Relaxed crystal structures

TlBiF6 (R-3), relaxed in r2SCAN:
{"group": "R-3", "cell": {"a": 5.531, "c": 15.899}, "sites": [["Tl", "3a", 0, 0, 0], ["Bi", "3b", 0, 0, 0.5], ["F", "18f", 0.0094, 0.3634, 0.7486]]}

TlGaF4 (P4/mbm), relaxed in r2SCAN:
{"group": "P4/mbm", "cell": {"a": 5.261, "c": 6.373}, "sites": [["Ga", "2a", 0, 0, 0], ["Tl", "2c", 0, 0.5, 0.5], ["F", "4g", 0.1878, 0.6878, 0], ["F", "4e", 0, 0, 0.2893]]}

RbTlF4 (P21/c), relaxed in r2SCAN:
{"group": "P2_1/c", "cell": {"a": 6.524, "b": 6.079, "c": 5.422, "beta": 88.64}, "sites": [["Tl", "2a", 0, 0, 0], ["Rb", "2d", 0.5, 0, 0.5], ["F", "4e", 0.302, 0.1003, 0.0352], ["F", "4e", -0.1002, 0.1759, 0.3412]]}

Tl2(BF4)F (I-42m), relaxed in r2SCAN:
{"group": "I-42m", "cell": {"a": 5.238, "c": 21.468}, "sites": [["Tl", "8h", 0, 0.5, 0.0747], ["B", "4e", 0, 0, 0.1951], ["F", "2a", 0, 0, 0], ["F", "2b", 0, 0, 0.5], ["F", "8i", 0.1549, 0.1549, 0.1522], ["F", "8i", 0.1566, -0.1566, 0.227]]}

Tl3(BF4)F2 (P-421m), relaxed in r2SCAN:
{"group": "P-42_1m", "cell": {"a": 5.805, "c": 11.73}, "sites": [["Tl", "2c", 0, 0.5, -0.0185], ["Tl", "4d", 0, 0, 0.232], ["B", "2c", 0, 0.5, 0.5796], ["F", "2a", 0, 0, 0], ["F", "2c", 0, 0.5, 0.178], ["F", "4e", 0.1377, 0.6377, 0.6565], ["F", "4e", 0.3595, 0.8595, 0.482]]}

TlMnF3 (Pm-3m), relaxed in r2SCAN:
{"group": "Pm-3m", "cell": {"a": 4.23}, "sites": [["Mn", "1a", 0, 0, 0], ["Tl", "1b", 0.5, 0.5, 0.5], ["F", "3d", 0.5, 0, 0]]}

Tl3Mn4F13 (I4/mmm), relaxed in r2SCAN:
{"group": "I4/mmm", "cell": {"a": 4.151, "c": 32.294}, "sites": [["Tl", "2b", 0, 0, 0.5], ["Tl", "4e", 0, 0, 0.3655], ["Mn", "4e", 0, 0, 0.0665], ["Mn", "4e", 0, 0, 0.1955], ["F", "2a", 0, 0, 0], ["F", "8g", 0, 0.5, 0.0648], ["F", "4e", 0, 0, 0.1344], ["F", "8g", 0, 0.5, 0.1884], ["F", "4e", 0, 0, 0.249]]}

Tl3Fe4F13 (I4/mmm), relaxed in r2SCAN:
{"group": "I4/mmm", "cell": {"a": 4.052, "c": 32.857}, "sites": [["Tl", "2b", 0, 0, 0.5], ["Tl", "4e", 0, 0, 0.3679], ["Fe", "4e", 0, 0, 0.0658], ["Fe", "4e", 0, 0, 0.1976], ["F", "2a", 0, 0, 0], ["F", "8g", 0, 0.5, 0.0632], ["F", "4e", 0, 0, 0.1295], ["F", "8g", 0, 0.5, 0.1872], ["F", "4e", 0, 0, 0.2513]]}

Tl3Cr4F13 (I4/mmm), relaxed in r2SCAN:
{"group": "I4/mmm", "cell": {"a": 3.945, "c": 35.673}, "sites": [["Tl", "2b", 0, 0, 0.5], ["Tl", "4e", 0, 0, 0.3625], ["Cr", "4e", 0, 0, 0.0665], ["Cr", "4e", 0, 0, 0.2008], ["F", "2a", 0, 0, 0], ["F", "8g", 0, 0.5, 0.066], ["F", "4e", 0, 0, 0.1438], ["F", "8g", 0, 0.5, 0.194], ["F", "4e", 0, 0, 0.2502]]}

Tl3Co4F13 (I4/mmm), relaxed in r2SCAN:
{"group": "I4/mmm", "cell": {"a": 4.027, "c": 32.902}, "sites": [["Tl", "2b", 0, 0, 0.5], ["Tl", "4e", 0, 0, 0.3694], ["Co", "4e", 0, 0, 0.065], ["Co", "4e", 0, 0, 0.1937], ["F", "2a", 0, 0, 0], ["F", "8g", 0, 0.5, 0.0642], ["F", "4e", 0, 0, 0.1326], ["F", "8g", 0, 0.5, 0.1868], ["F", "4e", 0, 0, 0.2459]]}

Tl2CoF4 (I4/mmm), relaxed in r2SCAN:
{"group": "I4/mmm", "cell": {"a": 4.107, "c": 13.924}, "sites": [["Co", "2a", 0, 0, 0], ["Tl", "4e", 0, 0, 0.3525], ["F", "4c", 0, 0.5, 0], ["F", "4e", 0, 0, 0.1433]]}

TlGaF4 (P4/mbm), relaxed in PBEsol:
{"group": "P4/mbm", "cell": {"a": 5.267, "c": 6.374}, "sites": [["Ga", "2a", 0, 0, 0], ["Tl", "2c", 0, 0.5, 0.5], ["F", "4g", 0.1851, 0.6851, 0], ["F", "4e", 0, 0, 0.2906]]}
